Relaxed structures from a DFT study of randomly placed interstitial N atoms in Al3Sc (Pm-3m); 12.0 per 100 lattice sites

They can include metastable forms, forms that only their symmetry keeps from distorting, and reference structures, such as a clean host or a free molecule. Many lattices were held, and may come from another functional. Learned potentials proposed many of the starting structures, and made any amorphous part.

A periodic cell (156 Al, 25 N and 52 Sc atoms), relaxed in PBEsol with the lattice free:
233
Lattice="-0.0013 8.2321 -12.3759 0.0028 12.3643 8.2615 16.4427 0.0018 0.003" pbc="T T T"
Sc 8.213 8.206 -12.301
Al 1.989 8.215 -10.352
Al 6.109 8.206 -10.359
Al 14.466 8.202 -10.355
Al 4.046 10.327 -10.406
Al 10.318 8.307 -10.265
Al 8.25 10.269 -10.287
Al 12.371 10.342 -10.32
Al 16.429 10.291 -10.349
N 6.089 8.186 -8.4
Sc 4.049 12.283 -8.432
Sc 16.337 12.488 -8.372
Al 2.024 6.094 -8.271
Al 10.313 6.111 -8.261
Al 14.427 6.072 -8.273
Sc 0.002 8.109 -8.28
N 10.343 8.094 -8.273
Sc 3.936 8.238 -8.296
Sc 12.496 8.186 -8.318
Al 6.132 10.219 -8.29
Al 14.451 10.223 -8.271
Al 1.966 10.315 -8.3
N 16.427 10.323 -8.293
Al 6.104 6.186 -8.207
Sc 8.218 8.198 -8.242
Al 10.317 10.3 -8.241
Sc 8.074 12.309 -8.217
N 10.307 12.409 -8.242
Al 2.043 14.402 -8.239
Al 6.14 14.392 -8.21
Al 10.32 14.404 -8.224
Sc 12.512 12.24 -8.128
Al 10.354 8.226 -6.253
Al 4.044 10.285 -6.321
Al 1.996 12.311 -6.255
Al 2.062 4.144 -6.193
Al 8.22 6.141 -6.151
Al 12.37 6.097 -6.216
Al 16.418 6.13 -6.197
Al 4.094 6.177 -6.226
Al 1.965 8.199 -6.2
Al 6.195 8.23 -6.207
Al 14.378 8.209 -6.216
Al 12.359 10.216 -6.157
Al 8.221 10.253 -6.207
Al 16.425 10.314 -6.224
N 4.178 12.262 -6.249
Al 6.154 12.285 -6.155
Al 10.306 12.291 -6.24
N 16.388 12.325 -6.18
Al 4.046 14.274 -6.222
Al 8.221 14.398 -6.202
Al 12.366 14.432 -6.185
Al 6.178 16.432 -6.223
Al 2.045 16.456 -6.2
Al 6.129 4.131 -6.137
Al 14.43 12.323 -6.103
Al 0.052 14.351 -6.143
Al 10.281 16.483 -6.131
Al 14.411 16.472 -6.11
Sc 4.115 8.358 -4.298
Al 10.328 6.138 -4.155
Al 6.186 6.187 -4.171
Al 14.368 6.155 -4.15
Sc 8.374 8.237 -4.173
Sc 12.359 8.195 -4.176
Sc 16.286 8.272 -4.156
Al 10.359 10.28 -4.176
Sc 8.362 12.3 -4.204
Sc 12.362 12.376 -4.168
N 4.042 14.286 -4.202
Al 6.131 14.347 -4.161
Al 10.287 14.394 -4.154
Sc 8.168 16.429 -4.219
Sc 8.225 4.128 -4.099
Sc 12.333 4.097 -4.139
Sc 16.432 4.148 -4.113
Sc 4.103 4.223 -4.081
Al 1.999 6.212 -4.138
N 2 8.227 -4.125
N 6.221 8.158 -4.053
Al 1.944 10.225 -4.115
Al 6.259 10.274 -4.118
Al 14.337 10.292 -4.105
Sc 3.973 12.078 -4.127
N 6.149 12.4 -4.118
Al 2.048 14.337 -4.117
Al 14.448 14.404 -4.054
Sc 0.045 16.427 -4.144
Sc 4.114 16.421 -4.14
Sc 12.35 16.381 -4.125
Al 2.02 18.513 -4.116
N 4.1 18.509 -4.146
Al 6.162 18.518 -4.118
Al 10.29 18.521 -4.067
Al 14.395 18.523 -4.092
Sc 0.055 12.327 -3.969
N 12.312 18.551 -4.017
Al 12.328 2.081 -2.072
Al 16.429 2.13 -2.052
Al 4.099 2.166 -2.056
Al 10.278 4.109 -2.097
Al 2.016 4.216 -2.058
Al 6.197 4.202 -2.061
Al 14.381 4.158 -2.094
Al 4.098 6.228 -2.064
Al 12.327 6.19 -2.115
Al 16.414 6.204 -2.055
N 4.121 8.184 -2.084
Al 2.09 8.271 -2.055
Al 6.162 8.304 -2.085
Al 10.33 8.259 -2.145
Al 14.352 8.269 -2.074
Al 8.241 10.338 -2.117
Al 12.327 10.301 -2.126
Al 6.138 12.268 -2.115
Al 10.288 12.36 -2.139
Al 8.216 14.426 -2.097
Al 12.331 14.388 -2.093
Al 6.154 16.441 -2.065
Al 10.234 16.426 -2.073
Al 14.423 16.422 -2.062
N 8.166 16.471 -2.061
Al 0.008 18.476 -2.084
Al 4.069 18.516 -2.085
Al 8.21 18.477 -2.061
Al 12.41 18.519 -2.056
Al 8.213 2.048 -2.024
Al 8.263 6.173 -2.041
Al 4.129 10.238 -1.963
Al 0.001 10.278 -2.001
Al 14.422 12.349 -2.004
N 4.143 12.432 -2.005
Al 0.069 14.417 -2.011
Al 4.103 14.387 -2.048
Al 2.042 16.43 -2.038
Al 2.117 12.28 -1.935
N 4.111 2.151 -0.054
Sc 12.308 4.133 -0.107
Sc 12.277 8.302 -0.065
Sc 8.235 8.373 -0.099
Sc 8.175 12.398 -0.089
Sc 12.218 12.361 -0.069
Sc 4.055 0.031 -0.012
Al 2.027 2.143 -0.04
Al 6.162 2.102 0.029
Al 10.253 2.058 0.014
Al 14.406 2.105 -0.013
Sc 16.412 4.173 -0.003
Sc 4.143 4.298 0.005
Al 2.031 6.242 -0.009
Al 6.256 6.221 -0.003
N 8.29 6.213 0.004
Al 10.292 6.204 -0.008
Al 14.357 6.246 -0.006
Sc 0.003 8.297 0.003
Al 6.171 10.332 0.04
Al 14.365 10.336 0.014
Al 10.246 10.35 0.049
N 14.403 12.354 0.032
Al 10.249 14.443 -0.001
Al 14.415 14.39 0.003
Sc 0.01 16.44 0.007
Sc 12.329 16.421 -0.018
Sc 4.131 16.47 -0.017
Sc 12.351 0.123 0.056
Sc 8.246 4.048 0.051
Sc 4.187 8.255 0.148
Al 2.12 10.287 0.074
Sc 0.149 12.352 0.071
Al 2.092 14.441 0.069
Al 6.138 14.455 0.051
Sc 8.191 16.493 0.096
Sc 4.147 12.361 0.186
Al 2.006 4.177 1.992
Al 14.327 4.22 1.987
Al 16.411 6.242 1.979
Al 10.307 4.1 2.132
N 12.307 4.148 2.097
Al 6.159 4.16 2.052
Al 4.129 6.218 2.122
Al 8.266 6.179 2.068
Al 12.33 6.239 2.097
N 8.19 8.136 2.066
Al 2.077 8.252 2.094
Al 6.215 8.294 2.133
Al 10.281 8.286 2.098
N 12.365 8.255 2.127
Al 14.345 8.283 2.059
Al 0.042 10.311 2.115
Al 8.224 10.336 2.078
Al 12.301 10.348 2.078
Al 6.174 12.352 2.148
Al 10.244 12.388 2.097
N 12.424 12.439 2.096
Al 14.391 12.388 2.066
N 8.133 12.474 2.081
Al 8.239 14.434 2.114
Al 12.291 14.409 2.089
Al 0.009 14.473 2.096
Al 14.4 16.428 2.075
Al 10.288 16.458 2.104
Al 4.136 10.31 2.174
Al 2.117 12.393 2.161
Al 4.132 14.487 2.163
N 12.331 6.204 4.146
Al 14.329 6.228 4.094
Sc 16.387 8.13 4.149
Al 10.254 10.345 4.131
N 16.438 10.3 4.133
Al 14.441 10.361 4.148
Sc 16.426 12.484 4.143
Al 14.386 14.479 4.145
Sc 4.1 8.21 4.199
Sc 8.291 8.246 4.247
Al 2.035 10.322 4.168
Al 6.169 10.307 4.189
Sc 4.125 12.415 4.231
Sc 8.243 12.364 4.243
Al 10.277 14.431 4.168
Al 2.057 14.513 4.171
Al 6.167 14.495 4.22
Sc 12.385 8.427 4.28
Sc 12.319 12.344 4.268
Al 0.03 10.287 6.179
Al 4.104 10.293 6.186
Al 8.224 10.306 6.231
Al 2.028 12.399 6.192
Al 6.198 12.373 6.24
Al 14.396 12.408 6.238
Al 10.264 12.373 6.292
Al 12.332 10.358 6.35
Sc 0.015 12.366 8.23

A periodic cell (156 Al, 25 N and 52 Sc atoms), relaxed in PBEsol with the lattice free:
233
Lattice="-12.4019 -8.2544 -4.0894 -8.2654 4.1241 12.267 -4.1289 12.3723 -8.1754" pbc="T T T"
Sc -16.543 4.117 -12.131
Al -14.473 4.097 -10.187
Al -12.385 6.171 -10.242
Al -14.484 2.051 -8.199
N -14.485 4.12 -8.181
Sc -12.302 4.11 -8.194
Al -14.444 6.141 -8.183
Al -10.293 6.191 -8.215
Sc -12.416 8.219 -8.16
Sc -8.279 8.379 -8.207
Al -6.195 10.339 -8.189
Sc -16.653 4.103 -8.129
Al -14.467 -0.033 -6.158
Al -12.423 1.987 -6.198
Al -14.475 4.055 -6.191
Al -10.326 4.097 -6.19
Al -12.372 6.167 -6.177
Al -8.286 6.203 -6.189
Al -12.42 -2.099 -6.121
Al -10.446 -0.045 -6.124
Al -16.557 1.988 -6.148
Al -8.265 2.028 -6.06
Al -18.642 4.073 -6.087
Al -16.576 6.155 -6.091
Al -14.455 8.229 -6.141
Al -10.34 8.239 -6.145
Al -6.221 8.257 -6.14
Al -8.285 10.272 -6.101
Al -4.172 10.29 -6.103
Al -6.19 12.351 -6.064
Sc -12.384 4.075 -4.286
Al -14.459 1.977 -4.152
Sc -12.397 -4.164 -4.057
Al -14.497 -2.095 -4.087
Sc -8.436 -0.134 -4.099
Sc -16.538 -0.023 -4.108
Sc -12.417 -0.026 -4.081
Al -18.61 2.006 -4.093
Al -10.345 2.029 -4.103
N -8.258 2.049 -4.054
Sc -16.517 4.004 -4.105
N -6.203 4.088 -4.06
Sc -8.39 4.219 -4.111
Sc -4.03 4.266 -4.083
Al -14.494 6.138 -4.15
Al -18.586 6.197 -4.065
N -16.512 6.172 -4.095
Al -10.376 6.191 -4.107
Al -6.192 6.18 -4.082
Sc -12.465 8.088 -4.053
Sc -8.29 8.198 -4.106
Sc -4.145 8.22 -4.113
Sc -16.502 8.348 -4.123
Al -10.332 10.222 -4.093
Al -6.248 10.238 -4.056
Al -14.426 10.302 -4.069
N -12.37 10.254 -4.085
Sc -8.29 12.277 -4.079
Al -10.397 -2.13 -4.048
Al -6.211 2.021 -4.037
Al -14.411 4.056 -2.175
Al -14.444 -4.129 -2.072
Al -16.528 -2.034 -2.09
Al -14.494 -0.011 -2.072
N -4.172 0.004 -2.065
Al -16.518 1.986 -2.083
Al -4.114 2.015 -2.063
Al -12.401 2.055 -2.112
Al -18.542 4.092 -2.055
N -12.407 4.134 -2.118
Al -10.381 4.112 -2.084
Al -20.667 6.216 -2.073
Al -16.507 6.213 -2.104
Al -8.297 6.217 -2.054
Al -18.613 8.265 -2.054
Al -12.362 10.253 -2.081
Al -12.413 -6.204 -2.021
Al -10.341 -4.172 -2.04
Al -6.265 -4.132 -2.033
Al -12.409 -2.062 -2.026
Al -8.283 -2.098 -2.001
Al -10.372 -0.018 -2.035
Al -6.2 -0.005 -2.042
Al -8.281 2.027 -2.048
Al -6.221 4.127 -2.048
Al -2.046 4.103 -1.997
Al -12.39 6.138 -2.013
Al -4.129 6.202 -2.021
Al -14.487 8.244 -2.037
Al -10.315 8.211 -2.039
Al -6.211 8.223 -2.045
Al -16.566 10.324 -2.017
Al -8.266 10.263 -2.004
Al -10.277 12.376 -2.047
Sc -16.322 4.143 -0.151
Al -6.242 2.068 -0.069
Al -18.554 6.204 -0.052
Al -14.515 -6.214 0.021
Sc -12.417 -4.238 0.05
Sc -16.384 -3.995 0.007
N -12.414 -2.053 -0.01
Al -10.384 -2.087 0.005
Al -14.41 -2.007 -0.002
Al -6.225 -2.015 -0.036
Sc -16.513 0.019 0.004
Sc -8.39 -0.005 0.032
Sc -12.383 0.147 0.011
N -6.181 0.054 0.047
Al -14.477 2.012 0.007
Al -18.548 2.066 -0.026
Al -10.329 2.061 -0.004
Al -2.031 2.079 -0.023
Sc -12.455 3.949 0.005
Sc -20.651 4.132 -0.034
Sc -8.315 4.133 -0.017
Sc -4.167 4.068 -0.008
N -18.505 4.168 -0.017
Al -22.767 6.168 -0.013
N -12.398 6.155 -0.001
Al -10.363 6.199 0.017
Al -6.22 6.19 -0.007
Sc -20.694 8.192 0.002
Sc -16.486 8.226 0.005
Sc -8.266 8.221 0.004
Sc -12.417 8.381 -0.007
Al -18.639 10.28 -0.001
Al -14.488 10.331 0.021
Al -10.244 10.251 0.021
Sc -12.259 12.219 -0.024
N -14.423 12.334 0.022
Sc -8.273 12.397 0.032
Al -10.313 14.423 -0.045
Sc -4.022 -0.005 0.132
Al -14.406 6.225 0.057
Al -16.519 -6.194 2.023
Al -12.398 -2.006 2.016
Al -6.195 0.009 2.043
Al -20.65 2.044 2.046
Al -16.496 2.099 2.032
Al -8.311 2.108 2.034
Al -22.761 4.107 2.028
Al -18.543 4.096 2.019
N -16.543 4.13 2.048
Al -6.219 4.175 2.043
Al -20.655 6.19 2.035
Al -8.291 6.253 2.038
Al -18.592 8.211 2.01
Al -6.189 8.254 2.02
Al -8.245 10.294 2.021
Al -14.49 12.457 2.016
Al -12.4 14.5 2.038
Al -14.448 -4.104 2.077
Al -8.278 -2.108 2.061
Al -16.504 -1.98 2.081
Al -10.344 0.02 2.07
Al -18.593 0.057 2.059
Al -14.464 0.061 2.058
Al -12.382 2.097 2.123
Al -4.109 2.08 2.091
Al -14.458 4.115 2.076
N -12.332 4.155 2.144
Al -10.341 4.165 2.081
Al -16.49 6.139 2.054
Al -12.395 6.163 2.051
Al -14.455 8.225 2.064
Al -10.33 8.257 2.052
Al -16.58 10.302 2.055
Al -12.404 10.272 2.063
Al -10.328 12.366 2.063
Sc -16.547 -4.124 4.048
N -8.287 2.143 4.025
Sc -20.655 4.118 4.012
N -14.455 4.119 4.033
Sc -12.531 12.389 4.035
Al -18.517 -1.956 4.089
Al -14.482 -2.005 4.11
Sc -20.688 -0.026 4.105
Sc -12.354 0.019 4.106
Sc -8.221 0.008 4.112
Sc -16.521 0.062 4.081
Al -18.634 2.04 4.09
Al -22.692 2.092 4.07
Al -14.442 2.094 4.148
Al -6.203 2.103 4.085
N -4.15 2.099 4.1
N -6.187 4.094 4.052
Sc -8.377 4.294 4.136
Al -18.643 6.161 4.054
Al -6.169 6.229 4.059
Al -10.321 6.327 4.1
Sc -16.53 8.1 4.106
Sc -12.459 8.212 4.115
Sc -8.235 8.303 4.076
N -16.495 10.298 4.066
Al -14.494 10.291 4.072
Al -10.386 10.31 4.088
N -10.367 12.375 4.087
Al -10.293 2.086 4.162
Sc -16.635 4.132 4.248
Al -14.46 6.128 4.15
Sc -12.267 4.158 4.324
Al -6.141 4.187 6.048
Al -18.557 -4.081 6.129
Al -16.521 -2.04 6.138
Al -14.493 0.001 6.133
Al -12.391 1.984 6.133
Al -8.233 2.091 6.139
Al -8.227 6.318 6.104
Al -10.307 8.298 6.114
Al -12.424 10.333 6.127
Al -20.66 -2.083 6.179
Al -18.585 -0.029 6.15
Al -10.332 0.044 6.178
Al -16.574 2.005 6.154
Al -14.534 4.101 6.173
Al -10.248 4.116 6.209
Al -12.429 6.235 6.201
Al -14.463 8.224 6.19
Sc -12.397 3.982 8.022
Sc -8.06 4.26 8.042
Al -18.582 -2.065 8.225
Sc -16.541 0.005 8.208
Sc -12.508 0.039 8.2
Al -10.238 2.049 8.165
Al -14.538 2.05 8.212
N -8.231 2.06 8.237
N -14.535 4.103 8.213
N -10.226 4.216 8.21
N -12.412 6.178 8.207
Al -10.333 6.213 8.201
Al -12.388 2.123 10.236
Al -10.295 4.109 10.202
N -8.142 4.156 10.202

A periodic cell (156 Al, 25 N and 52 Sc atoms), relaxed in PBEsol with the lattice free:
233
Lattice="-4.1439 12.2827 -0.0005 -0.003 -0.0005 -16.4421 -16.5764 -4.0943 -0.0033" pbc="T T T"
N -16.593 -2.066 -16.437
Al -14.57 -2.1 -16.426
Al -10.322 -2.019 -16.385
Sc -8.146 -0.155 -16.383
Sc -4.166 0.032 -16.427
Al -10.313 1.998 -16.435
Al -14.509 2.079 -16.42
Al -6.232 2.063 -16.417
Sc -16.526 4.115 -16.389
Sc -4.031 4.119 -16.441
N -18.663 8.187 -16.383
Sc -4.162 8.213 -16.437
Al -10.292 10.174 -16.439
Sc -12.598 -0.037 -16.317
Sc -12.448 8.22 -16.338
Al -18.657 4.146 -14.456
Al -16.606 -2.117 -14.425
Al -14.562 -0.034 -14.351
Al -10.39 0.021 -14.399
Al -2.077 -0.039 -14.38
Al -16.58 2.033 -14.37
Al -8.28 2.03 -14.387
Al -12.468 2.073 -14.387
Al -4.141 2.059 -14.363
Al -14.446 4.116 -14.376
N -12.419 4.086 -14.381
Al -10.385 4.088 -14.394
Al -6.241 4.126 -14.429
Al -2.08 4.071 -14.384
Al -12.409 6.118 -14.381
Al -16.562 6.197 -14.444
Al -8.32 6.222 -14.402
Al -4.112 6.162 -14.425
Al -18.693 8.169 -14.395
Al -10.355 8.187 -14.375
Al -6.237 8.21 -14.393
Al -8.291 10.207 -14.401
Al -4.157 10.245 -14.385
N -4.192 12.255 -14.411
Al -12.468 -2.062 -14.324
Al -6.168 0 -14.335
Al -14.516 8.166 -14.346
Al -12.431 10.159 -14.333
Sc -16.709 4.205 -12.455
Al -14.502 -2.069 -12.355
Sc -16.603 -0.156 -12.402
Sc -8.414 -0.117 -12.353
Sc -12.45 0.06 -12.359
Al -18.603 2.004 -12.36
Al -6.252 2.036 -12.355
Sc -4.181 4.118 -12.378
Sc -8.314 4.241 -12.378
Al -18.674 6.187 -12.371
Sc -16.606 8.128 -12.361
N -6.172 8.195 -12.402
Al -10.426 -2.131 -12.323
Sc -4.033 -0.064 -12.271
N -6.224 -0.031 -12.299
N -16.55 2.05 -12.344
Al -2.11 2.042 -12.335
Al -14.525 2.073 -12.313
Al -10.293 2.055 -12.314
N -8.25 2.06 -12.301
N -14.497 4.104 -12.348
Al -14.492 6.125 -12.323
Al -10.355 6.192 -12.296
Al -6.201 6.216 -12.283
Sc -12.444 8.153 -12.305
Sc -8.36 8.236 -12.266
Sc -3.992 8.193 -12.316
Al -10.414 10.233 -12.3
Al -6.175 10.166 -12.267
Sc -12.263 4.081 -12.212
Sc -4.207 12.236 -12.184
Al -12.454 -2.057 -10.321
Al -16.563 -2.031 -10.293
Al -14.502 0.012 -10.287
Al -10.405 0 -10.273
Al -6.236 0.053 -10.292
Al -16.56 2.042 -10.322
Al -8.291 2.083 -10.286
Al -4.18 2.109 -10.307
N -16.541 4.068 -10.301
Al -14.529 4.073 -10.298
Al -6.207 4.106 -10.288
Al -2.093 4.093 -10.304
Al -16.591 6.106 -10.284
Al -8.247 6.148 -10.283
Al -4.122 6.106 -10.265
Al -18.627 8.18 -10.318
Al -14.524 8.168 -10.302
Al -10.431 8.159 -10.26
Al -12.517 10.208 -10.268
Al -2.061 -0.016 -10.193
Al -12.459 2.019 -10.235
Al -18.582 4.075 -10.243
Al -10.324 4.121 -10.218
Al -12.467 6.152 -10.231
Al -6.147 8.18 -10.229
Al -8.224 10.224 -10.204
Al -4.147 10.204 -10.234
Al -10.385 -2.01 -8.255
Sc -8.239 0.001 -8.252
Sc -16.576 8.15 -8.326
Sc -20.612 8.195 -8.333
N -10.409 8.189 -8.271
Al -14.49 -2.035 -8.24
Sc -16.579 -0.014 -8.248
Sc -12.44 -0.023 -8.244
Sc -4.277 0.137 -8.242
N -2.102 0.082 -8.177
Al -18.617 1.999 -8.217
Al -14.5 2.014 -8.25
Al -10.372 2.069 -8.243
Al -6.261 2.143 -8.227
Al -2.081 2.086 -8.232
Sc -12.478 4.105 -8.235
Sc -4.151 4.1 -8.217
Sc -8.28 4.166 -8.22
Al -18.617 6.132 -8.175
Al -14.54 6.131 -8.226
Al -10.414 6.145 -8.152
Al -6.153 6.129 -8.241
Sc -12.596 8.193 -8.185
Sc -3.977 8.166 -8.2
Al -10.378 10.196 -8.187
N -8.288 10.229 -8.201
Al -6.206 10.214 -8.195
Sc -16.589 4.114 -8.096
Sc -8.286 8.033 -8.146
N -6.159 8.133 -8.127
Al -16.527 -2.064 -6.167
Al -12.497 -2.08 -6.216
Al -8.285 -1.963 -6.215
Al -14.528 -0.028 -6.229
Al -10.351 0.006 -6.213
Al -2.021 -0.043 -6.198
Al -16.57 2.011 -6.151
Al -12.44 1.996 -6.228
Al -8.326 2.072 -6.179
Al -4.157 2.129 -6.151
Al -14.49 4.049 -6.179
Al -10.367 4.061 -6.173
Al -12.445 6.097 -6.164
Al -16.6 6.172 -6.165
Al -18.631 8.187 -6.158
Al -14.586 8.217 -6.218
Al -8.267 10.243 -6.19
Al -4.101 10.277 -6.163
N -0.019 0.02 -6.131
Al -6.24 0.056 -6.128
Al -18.619 4.112 -6.123
Al -6.219 4.107 -6.133
Al -2.068 4.079 -6.148
Al -8.33 6.082 -6.117
Al -4.072 6.141 -6.137
N -16.561 8.188 -6.14
Al -10.404 8.19 -6.142
Al -6.133 8.238 -6.147
Sc -12.583 8.324 -4.257
Sc -12.484 -0.058 -4.222
Sc -4.046 0.011 -4.192
Sc -12.461 3.931 -4.152
N -12.44 6.141 -4.153
Al -10.402 6.158 -4.157
N -18.629 8.194 -4.163
Sc -8.168 8.2 -4.191
Al -14.502 -2.091 -4.105
Al -10.4 -1.978 -4.109
Sc -16.547 -0.048 -4.099
Sc -8.38 -0.026 -4.072
N -6.215 0.099 -4.113
Al -14.536 1.989 -4.129
Al -10.386 2.021 -4.128
Al -18.619 2.072 -4.099
Al -6.211 2.084 -4.071
Al -2.103 2.104 -4.118
Sc -16.539 4.129 -4.132
Sc -8.322 4.096 -4.08
Sc -4.137 4.111 -4.079
Al -14.458 6.1 -4.101
Al -6.195 6.133 -4.129
Al -18.62 6.174 -4.066
N -10.384 8.156 -4.092
Sc -4.127 8.216 -4.128
Al -10.362 10.236 -4.143
Al -6.194 10.222 -4.124
Sc -16.417 8.207 -3.987
Sc -0.096 0.018 -3.945
Al -14.514 0.011 -2.055
Al -6.176 -0.041 -2.102
Al -2.181 -0.002 -2.067
Al -12.457 1.989 -2.094
Al -8.34 2.029 -2.058
Al -16.565 2.111 -2.07
Al -4.127 2.075 -2.068
Al -18.619 4.109 -2.056
Al -14.527 4.089 -2.064
Al -10.372 4.096 -2.129
Al -2.043 4.132 -2.076
Al -12.41 6.161 -2.127
Al -8.315 6.167 -2.096
Al -4.103 6.173 -2.061
N -12.422 8.198 -2.089
Al -10.385 8.194 -2.111
Al -6.195 8.179 -2.083
Al -4.112 10.147 -2.08
Al -8.302 10.23 -2.087
Al -16.592 -2.017 -2.012
Al -12.472 -2.017 -2.037
N -12.473 -0.029 -2.028
Al -10.434 -0.006 -2.04
Al -6.203 4.145 -2.044
Al -16.549 6.114 -2.011
Al -18.63 8.17 -2.037
Al -14.419 8.189 -2.028
Al -12.391 10.218 -2.048
Sc -4.266 12.146 -0.159
N -8.262 2.014 -0.076
Sc -12.364 4.074 -0.139
Al -10.382 6.188 -0.054
N -10.357 -0.007 -0.02
Sc -16.589 0.136 -0.01
Al -18.64 2.122 -0.022
Al -2.061 2.063 -0.017
N -6.235 4.069 -0.03
Sc -8.409 4.204 -0.011
Al -14.47 6.147 -0.01
Al -6.214 6.142 -0.014
Al -18.611 6.159 -0.04
Sc -16.427 8.241 -0.032
Sc -8.313 8.162 -0.038
Al -6.295 10.182 -0.017
